Relaxed point defects in La2WMoN6 (C2)

Each is one defect in a periodic cell, named by the atoms that it adds and removes. Nearby atoms may have rearranged, and its site needn't be the most stable one. Unless it was free, the lattice is the bulk crystal's, which may come from another functional.

One N vacancy (La12Mo6N35W6, net moment 1 μB), relaxed in r2SCAN:
59
Lattice="0 -10.1182 0 -8.9396 0 -5.9294 16.2437 15.1773 -0.1399" pbc="T T T"
W -1.249 0.9 -5.972
La -3.505 4.135 -5.953
W 4.168 5.951 -6.011
La 1.928 9.163 -6.004
W -6.679 -4.148 -5.926
La -8.907 -0.969 -5.915
La 1.951 3.195 -5.93
N 0.499 1.157 -5.451
N 5.908 6.169 -5.468
N -4.937 -3.91 -5.39
N 0.334 7.461 -5.386
N 5.655 12.575 -5.41
N -5.124 2.447 -5.321
N 3.074 5.244 -4.555
N 5.136 9.915 -4.556
N 8.502 10.358 -4.579
N -5.609 -0.217 -4.467
N -2.306 0.2 -4.497
N -0.241 4.835 -4.435
N 8 7.703 -3.701
N -2.849 -2.45 -3.583
N 2.37 -1.135 -3.564
N 2.599 2.621 -3.599
N 7.867 3.746 -3.597
N -3.089 -6.082 -3.5
Mo 9.524 4.203 -3.15
Mo 4.104 -0.93 -3.054
La 6.438 5.959 -3.051
La 11.68 11.116 -3.128
La -4.444 -8.205 -2.963
Mo -1.344 -5.936 -2.973
La 0.939 -3.194 -3.012
Mo -2.212 -0.926 -2.952
La 0.91 0.935 -3.004
La 6.291 1.851 -3.028
Mo 3.223 4.157 -2.983
Mo 8.615 9.219 -3.05
N 4.948 3.944 -2.461
N 4.765 7.66 -2.455
N 10.342 9.018 -2.509
N -0.754 -7.491 -2.371
N -0.492 -1.149 -2.412
N 7.523 -0.222 -1.571
N 12.958 4.834 -1.612
N 2.129 -5.281 -1.516
N 4.278 0.193 -1.514
N 9.709 5.112 -1.454
N -1.124 -4.831 -1.424
N 1.639 -2.617 -0.671
N 7.026 2.432 -0.674
N 6.875 6.172 -0.65
N 12.49 7.499 -0.732
N 12.241 11.292 -0.739
N 1.434 1.126 -0.601
W 13.975 11.04 -0.155
La 5.454 -1.894 -0.071
W 3.186 0.907 -0.059
W 8.613 5.913 -0.08
La 0.005 -6.96 -0.001
